Relaxed structures from a DFT study of an O vacancy near the interface of nitrided SiO2 on the polar faces of 4H-SiC

They can include metastable forms and reference structures, such as a clean host or a free molecule. Learned potentials proposed many of the starting structures, and made any amorphous part.

A periodic cell (C166H6N26O123Si244, charge +2), relaxed in HSE06:
565
Lattice="10.6704 11.089 0 -11.524 11.089 0 -0.4669 -0.38 26.8402" pbc="T T T"
C -3.536 11.793 0.568
C 7.56 11.787 0.56
C 3.289 7.299 0.741
C -9.494 13.155 0.733
C 1.603 13.154 0.737
C 2.862 18.384 0.708
C -0.222 19.035 0.696
C -0.97 2.936 0.829
C -4.762 6.521 0.771
C 0.2 7.959 0.751
C -1.395 14.032 0.825
C -5.186 17.605 0.777
C 1.211 5.066 0.893
N -2.72 8.791 0.921
N 8.374 8.786 0.913
N -5.69 9.568 0.896
N 5.405 9.564 0.898
N -0.554 10.973 0.931
N 10.545 10.97 0.92
C 0.788 16.149 0.886
N -1.843 5.832 1.035
N 2.449 10.25 0.974
N -8.646 10.251 0.964
N -6.517 12.468 0.951
N 4.58 12.466 0.951
N -4.429 14.698 1
N 6.671 14.699 0.996
N -7.33 15.377 1
N 3.769 15.374 0.998
N -2.276 16.913 1.034
Si -6.071 7.857 1.31
Si 5.031 7.856 1.323
Si -1.055 9.298 1.345
Si -3.994 10.01 1.283
Si 7.104 10.005 1.279
Si -1.794 12.227 1.335
Si 9.302 12.218 1.332
Si -1.477 20.376 1.317
Si 0.764 3.334 1.449
Si -3.052 7.082 1.429
Si 1.991 8.557 1.378
Si -6.957 10.759 1.388
Si 4.14 10.759 1.392
Si -9.946 11.413 1.379
Si 1.149 11.416 1.387
Si -4.842 12.993 1.377
Si 6.255 12.992 1.372
Si -7.762 13.68 1.388
Si 3.335 13.68 1.388
Si 0.338 14.425 1.45
Si 2.519 16.608 1.445
Si -3.475 18.166 1.428
Si 1.565 19.64 1.351
Si -2.323 4.138 1.459
Si 2.946 5.518 1.456
Si -0.159 6.255 1.515
Si -2.749 15.227 1.459
Si -5.681 15.867 1.463
Si 5.416 15.868 1.459
Si -0.587 17.34 1.488
C -6.104 7.774 3.219
C 4.996 7.774 3.226
C -0.975 9.244 3.245
C -3.968 10.031 3.207
C 7.13 10.029 3.203
C -1.841 12.224 3.235
C 9.257 12.22 3.23
C 1.566 19.586 3.245
C -1.397 20.327 3.225
C 0.747 3.333 3.311
C -2.265 4.089 3.32
C 2.882 5.565 3.317
C -3.12 7.058 3.3
C 1.992 8.5 3.263
C -6.955 10.733 3.27
C 4.143 10.734 3.273
C -9.945 11.468 3.265
C 1.152 11.47 3.272
C -4.812 12.945 3.263
C 6.285 12.945 3.259
C -7.81 13.68 3.278
C 3.287 13.681 3.279
C 0.32 14.424 3.313
C -2.692 15.177 3.321
C -5.667 15.917 3.323
C 5.43 15.918 3.321
C 2.457 16.654 3.311
C -0.545 17.377 3.336
C -3.544 18.146 3.298
C -0.121 6.287 3.354
Si 0.3 1.602 3.896
Si 2.455 3.828 3.927
Si -0.55 4.558 3.941
Si -3.541 5.33 3.937
Si 4.586 6.063 3.922
Si 1.592 6.788 3.93
Si -1.411 7.541 3.927
Si -4.4 8.3 3.877
Si 6.702 8.299 3.877
Si -7.389 9.006 3.879
Si 3.712 9.007 3.885
Si 0.721 9.743 3.896
Si -2.262 10.491 3.868
Si 8.839 10.484 3.858
Si -5.248 11.23 3.896
Si 5.852 11.229 3.892
Si -8.237 11.957 3.905
Si 2.861 11.96 3.908
Si -0.127 12.696 3.902
Si -3.116 13.443 3.907
Si 7.981 13.44 3.901
Si -6.096 14.178 3.913
Si 5.001 14.179 3.912
Si 2.028 14.92 3.927
Si -0.975 15.651 3.938
Si -3.965 16.418 3.937
Si 4.156 17.153 3.92
Si 1.165 17.876 3.921
Si -1.833 18.627 3.919
Si 0.296 20.827 3.885
C 0.302 1.603 5.785
C 2.45 3.831 5.806
C -0.547 4.565 5.815
C -3.539 5.324 5.815
C 4.585 6.062 5.804
C 1.59 6.789 5.813
C -1.41 7.537 5.808
C -4.402 8.283 5.783
C 6.699 8.282 5.781
C -7.385 9.002 5.785
C 3.714 9.003 5.786
C 0.727 9.737 5.788
C -2.262 10.481 5.77
C 8.839 10.477 5.762
C -5.247 11.225 5.795
C 5.852 11.225 5.79
C -8.232 11.959 5.796
C 2.864 11.961 5.799
C -0.126 12.696 5.791
C -3.11 13.438 5.798
C 7.987 13.437 5.791
C -6.088 14.18 5.798
C 5.008 14.181 5.798
C 2.022 14.922 5.809
C -0.973 15.657 5.815
C -3.963 16.413 5.814
C 4.155 17.151 5.805
C 1.163 17.879 5.809
C -1.833 18.625 5.803
C 0.302 20.822 5.78
Si 0.739 3.328 6.408
Si -2.263 4.08 6.406
Si 2.881 5.56 6.414
Si -0.127 6.302 6.41
Si -3.12 7.05 6.422
Si -6.102 7.782 6.423
Si 5 7.783 6.419
Si 2.011 8.513 6.424
Si -0.98 9.259 6.416
Si -3.968 9.998 6.414
Si 7.133 9.997 6.409
Si -6.955 10.726 6.417
Si 4.145 10.728 6.414
Si -9.94 11.454 6.399
Si 1.155 11.46 6.403
Si -1.833 12.198 6.402
Si 9.266 12.194 6.394
Si -4.814 12.946 6.422
Si 6.283 12.946 6.417
Si -7.792 13.684 6.411
Si 3.303 13.688 6.414
Si 0.311 14.423 6.415
Si -2.687 15.171 6.412
Si -5.666 15.91 6.423
Si 5.426 15.911 6.425
Si 2.45 16.651 6.42
Si -0.552 17.392 6.415
Si -3.54 18.138 6.422
Si 1.583 19.6 6.427
Si -1.403 20.344 6.414
C -1.403 1.099 8.273
C 0.741 3.328 8.288
C -2.268 4.084 8.277
C -5.248 4.819 8.315
C 2.887 5.557 8.29
C -0.13 6.305 8.286
C -3.115 7.043 8.316
C -6.102 7.774 8.316
C 5 7.775 8.308
C -9.088 8.507 8.326
C 2.01 8.511 8.32
C -0.977 9.258 8.311
C -3.967 9.991 8.31
C 7.133 9.992 8.302
C -6.954 10.722 8.315
C 4.146 10.725 8.309
C -9.935 11.447 8.279
C 1.158 11.452 8.283
C -1.83 12.189 8.283
C -4.812 12.947 8.312
C 6.283 12.948 8.307
C -7.784 13.685 8.287
C 3.309 13.689 8.292
C 0.313 14.423 8.298
C -2.691 15.174 8.285
C -5.667 15.906 8.309
C 2.453 16.649 8.298
C -0.556 17.395 8.292
C -3.536 18.131 8.315
C -1.4 20.346 8.308
Si -1.002 2.832 8.854
Si -3.964 3.588 8.927
Si 1.171 5.087 8.867
Si -1.83 5.799 8.916
Si -4.823 6.544 8.942
Si 3.296 7.277 8.939
Si 0.295 8.02 8.936
Si -2.682 8.769 8.938
Si -5.674 9.491 8.947
Si 5.427 9.493 8.938
Si 2.436 10.238 8.941
Si -11.635 10.979 8.93
Si -0.54 10.979 8.935
Si -3.533 11.715 8.935
Si 7.565 11.714 8.928
Si -6.52 12.449 8.936
Si 4.575 12.453 8.932
Si -9.48 13.158 8.876
Si 1.611 13.165 8.885
Si -1.427 13.923 8.868
Si -4.386 14.677 8.934
Si -7.368 15.407 8.932
Si 3.717 15.412 8.943
Si 0.74 16.183 8.889
Si -2.25 16.89 8.932
Si -5.244 17.631 8.937
Si -3.106 19.858 8.937
Si -7.806 7.276 8.957
Si -8.663 10.23 8.953
Si -0.131 19.107 8.951
C -1.008 2.83 10.704
C 1.178 5.095 10.724
C -9.466 13.146 10.736
C 1.621 13.15 10.748
C -1.434 13.915 10.719
C -3.957 3.593 10.822
C -1.825 5.794 10.818
C -4.816 6.54 10.844
C 3.289 7.269 10.842
C 0.285 8.013 10.847
C -2.678 8.773 10.84
C 5.421 9.481 10.838
C 2.432 10.235 10.848
C -11.626 10.989 10.836
C -0.531 10.981 10.849
C -3.529 11.716 10.835
C 7.567 11.719 10.826
C -6.522 12.447 10.833
C 4.571 12.453 10.828
C -4.376 14.679 10.829
C -7.359 15.405 10.834
C 3.717 15.411 10.85
C 0.741 16.192 10.751
C -2.246 16.883 10.835
C -5.239 17.628 10.831
C -3.102 19.865 10.83
C -7.811 7.265 10.867
C -5.677 9.478 10.85
C -8.667 10.222 10.866
C -0.142 19.102 10.861
Si 0.742 3.321 11.112
Si 0.309 14.42 11.141
Si -1.382 1.138 11.425
Si -2.23 4.056 11.414
Si 2.867 5.527 11.435
Si -0.113 6.26 11.424
Si -3.1 7.041 11.423
Si 1.997 8.507 11.438
Si 7.127 9.996 11.444
Si 4.149 10.725 11.445
Si -1.811 12.226 11.437
Si -4.817 12.957 11.438
Si 6.278 12.957 11.429
Si -7.809 13.682 11.446
Si -2.651 15.146 11.437
Si -3.525 18.132 11.428
Si -5.239 4.812 11.457
Si -6.107 7.748 11.492
Si 4.998 7.746 11.47
Si -9.108 8.49 11.485
Si -0.975 9.27 11.468
Si -3.975 9.997 11.451
Si -6.952 10.721 11.459
Si -9.926 11.478 11.494
Si 1.168 11.48 11.494
Si 3.28 13.684 11.453
Si -5.647 15.905 11.465
Si 2.418 16.625 11.485
Si -0.543 17.361 11.487
Si -1.399 20.366 11.471
C 0.749 3.31 12.836
C 0.31 14.41 12.866
C -1.363 1.171 13.326
C -2.193 4.05 13.344
C -3.082 7.044 13.313
C 1.982 8.505 13.323
C -3.98 10.004 13.343
C 7.116 10.007 13.332
C 4.144 10.71 13.339
C -1.789 12.243 13.342
C -4.833 12.967 13.312
C 6.261 12.972 13.3
C -3.517 18.143 13.293
C -5.208 4.819 13.367
C 2.854 5.487 13.356
C -0.103 6.23 13.372
C -6.117 7.716 13.423
C 4.98 7.714 13.391
C -9.123 8.479 13.371
C -0.982 9.281 13.415
C -6.953 10.706 13.352
C -7.826 13.699 13.358
C 3.261 13.693 13.364
C -2.614 15.127 13.36
C -5.605 15.914 13.382
C 2.397 16.586 13.424
C -0.551 17.336 13.442
C -1.405 20.401 13.381
C -9.923 11.502 13.487
C 1.166 11.496 13.497
Si 2.224 3.733 13.848
Si -0.363 4.355 13.837
Si 0.369 1.831 13.873
Si -2.686 2.35 13.909
Si -3.468 5.305 13.871
Si 1.616 6.741 13.892
Si -1.38 7.526 13.889
Si -7.411 8.979 13.931
Si 3.707 8.979 13.886
Si -2.291 10.544 13.949
Si 8.809 10.552 13.935
Si -5.266 11.248 13.944
Si 5.836 11.248 13.932
Si -0.065 12.927 13.893
Si -3.11 13.435 13.927
Si 1.786 14.82 13.879
Si -0.795 15.467 13.894
Si -3.848 16.417 13.917
Si -6.552 5.955 14.043
Si 4.566 5.954 14.022
Si -4.391 8.263 13.96
Si 6.71 8.26 13.955
Si -8.181 11.976 13.997
Si 2.913 11.971 13.995
Si -6.094 14.215 13.98
Si 4.991 14.206 13.977
Si -1.84 18.671 13.951
Si -10.372 9.739 14.064
Si 0.727 9.741 14.055
Si 1.14 17.818 14.083
C 0.75 3.318 15.15
C 0.313 14.385 15.18
H -4.313 8.25 15.446
H 6.706 8.255 15.435
O -3.302 5.422 15.517
O 3.502 8.899 15.515
O -3.563 16.547 15.531
O -2.708 2.201 15.55
O -7.606 8.933 15.553
O -2.529 10.682 15.601
O 8.55 10.748 15.568
O 3.214 12.043 15.62
O -7.87 12.064 15.62
O -3.111 13.24 15.567
O 4.513 5.665 15.665
N 1.614 6.785 15.662
N -1.305 7.511 15.716
N -5.213 11.494 15.692
N 5.874 11.504 15.676
N -6.143 14.197 15.744
N 4.939 14.191 15.745
O 4.12 16.758 15.685
N -2.015 18.875 15.663
N 0.759 9.4 15.841
N 0.318 20.517 15.809
N 1.207 17.883 15.863
H 0.736 3.3 16.238
Si 2.164 8.38 16.231
Si -3.59 11.814 16.193
Si 7.496 11.852 16.172
Si -8.964 8.435 16.289
Si 4.627 12.55 16.279
Si -6.457 12.56 16.283
H 0.298 14.361 16.268
Si -2.274 6.185 16.446
Si 0.156 6.479 16.413
Si -2.535 17.421 16.423
O -0.891 5.275 16.713
Si -6.523 15.59 16.713
Si 4.55 15.573 16.72
O -1.169 16.543 16.7
Si -1.039 19.873 16.688
Si -0.529 8.768 16.788
Si 0.179 17.353 17.177
O -5.034 5.184 17.734
O -2.974 6.798 17.72
O 0.136 7.505 17.679
O -5.425 16.291 17.689
O -3.314 17.875 17.736
O -0.397 18.782 17.716
O 2.614 8.3 17.764
O -8.505 8.43 17.82
O -3.572 11.909 17.775
O 7.481 11.977 17.75
O -7.613 15.031 17.828
O 3.461 15.004 17.82
O -1.73 20.804 17.817
O -1.263 9.564 17.947
O -6.614 12.62 17.899
O 4.453 12.597 17.895
Si -4.331 6.388 18.526
Si -4.654 17.446 18.509
O 0.72 16.756 18.609
O -5.213 7.719 18.694
O 5.948 7.683 18.694
Si -7.532 13.679 18.739
Si 3.535 13.66 18.733
O 0.248 0.701 18.831
O -0.234 11.728 18.905
O -9.023 13.095 18.934
O 2.045 13.051 18.916
Si 2.505 8.883 19.237
O 1.984 10.391 19.205
Si 10.007 10.495 19.208
Si 7.189 11.48 19.245
Si -8.669 8.872 19.348
O -9.067 10.438 19.334
O -5.134 10.375 19.312
Si -1.123 10.436 19.308
O 6.012 10.356 19.293
Si -3.927 11.458 19.273
Si 1.261 11.815 19.534
Si -9.823 11.852 19.55
Si 5.542 8.858 19.724
Si -5.623 8.883 19.757
O -2.593 10.723 19.793
O 8.554 10.83 19.757
O -3.731 5.883 19.937
O 3.928 8.816 19.943
O -4.096 16.901 19.915
O 1.41 7.867 20.001
O -7.203 8.812 20.021
Si 0.235 17.478 20.022
O -1.075 6.356 20.134
O -4.08 12.806 20.132
O 6.982 12.832 20.103
O -1.399 17.307 20.108
O 0.968 18.945 20.078
O -6.927 13.88 20.215
O 4.132 13.854 20.211
Si 0.395 6.795 20.501
O -0.393 9.763 20.638
O -0.813 20.948 20.559
Si -2.732 16.611 20.74
O -2.222 3.932 20.825
Si -2.428 5.535 20.795
O -2.609 14.983 20.846
O -4.885 8.503 21.134
O 6.179 8.488 21.144
O 1.059 11.879 21.148
O -10.102 11.991 21.151
Si -3.217 2.712 21.312
Si -3.615 13.807 21.332
O 0.744 16.773 21.392
O 1.014 5.875 21.594
Si -6.414 13.712 21.736
Si 4.667 13.712 21.729
Si -10.897 10.726 21.823
O 6.084 14.506 21.83
Si 0.219 10.686 21.878
O -4.995 14.482 21.862
O 7.598 10.439 22.145
O -3.472 10.431 22.186
O -6.096 12.184 22.178
O 5.029 12.192 22.169
O -2.972 17.216 22.207
O -2.546 6.14 22.261
O -2.485 1.866 22.476
Si -4.494 9.235 22.506
Si 6.604 9.228 22.502
O -2.901 12.947 22.507
O -0.586 0.119 22.749
O -7.55 14.238 22.744
O 3.545 14.221 22.749
O -9.853 9.963 22.797
O -0.994 11.215 22.76
O 1.239 9.895 22.851
Si 8.526 11.447 22.99
Si -2.559 11.454 23.026
Si 0.847 16.879 22.998
Si 1.267 5.832 23.216
O -5.779 9.836 23.257
O 5.32 9.837 23.26
O -3.769 8.17 23.434
O 7.337 8.165 23.419
O 1.84 4.393 23.539
Si -3.406 6.623 23.543
O 2.326 6.977 23.548
Si 4.858 11.351 23.544
O 1.392 15.461 23.516
Si -3.793 17.703 23.487
O 1.894 18.012 23.461
Si -6.245 11.346 23.557
O -4.724 5.711 23.69
O -5.126 16.804 23.684
O -0.537 17.207 23.75
O 3.285 11.339 23.831
O -0.134 6.151 23.887
O -7.803 11.323 23.89
Si 3.196 3.671 24.046
Si 2.737 14.762 24.032
Si -9.075 10.382 24.162
Si 2.048 10.389 24.189
O 8.173 11.117 24.549
O -2.893 11.123 24.585
O -6.532 7.33 24.677
O 4.61 7.337 24.713
O 4.189 4.709 24.777
Si -5.838 5.875 24.847
Si 5.306 5.874 24.85
Si -8.127 7.538 24.797
O -5.376 11.963 24.794
O 5.702 11.965 24.798
O 3.746 15.781 24.775
O -2.888 17.641 24.801
O -2.509 6.561 24.859
Si 3.033 7.581 24.867
O -8.557 9.069 24.918
O 2.624 9.117 24.969
O -10.024 11.249 25.13
O 1.083 11.247 25.137
O -8.884 13.647 25.07
O 2.207 13.641 25.067
Si -1.407 17.146 25.113
O -0.048 2.201 25.233
Si -1.047 6.057 25.226
O -0.483 13.267 25.235
O -2.827 2.356 25.37
O -3.253 13.462 25.375
O -1.176 4.471 25.515
Si 7.167 11.95 25.529
Si -3.92 11.964 25.541
O -1.558 15.57 25.49
Si 1.423 1.673 25.701
Si 0.993 12.766 25.705
Si -1.374 2.903 25.861
Si -1.794 14.012 25.852
O 2.113 17.819 26.143
O -0.728 18.233 26.143
O -5.014 5.883 26.226
O 2.545 6.757 26.171
O -0.336 7.157 26.204
O -5.415 16.956 26.237
H 0.779 4.694 26.644
H 0.358 15.775 26.637
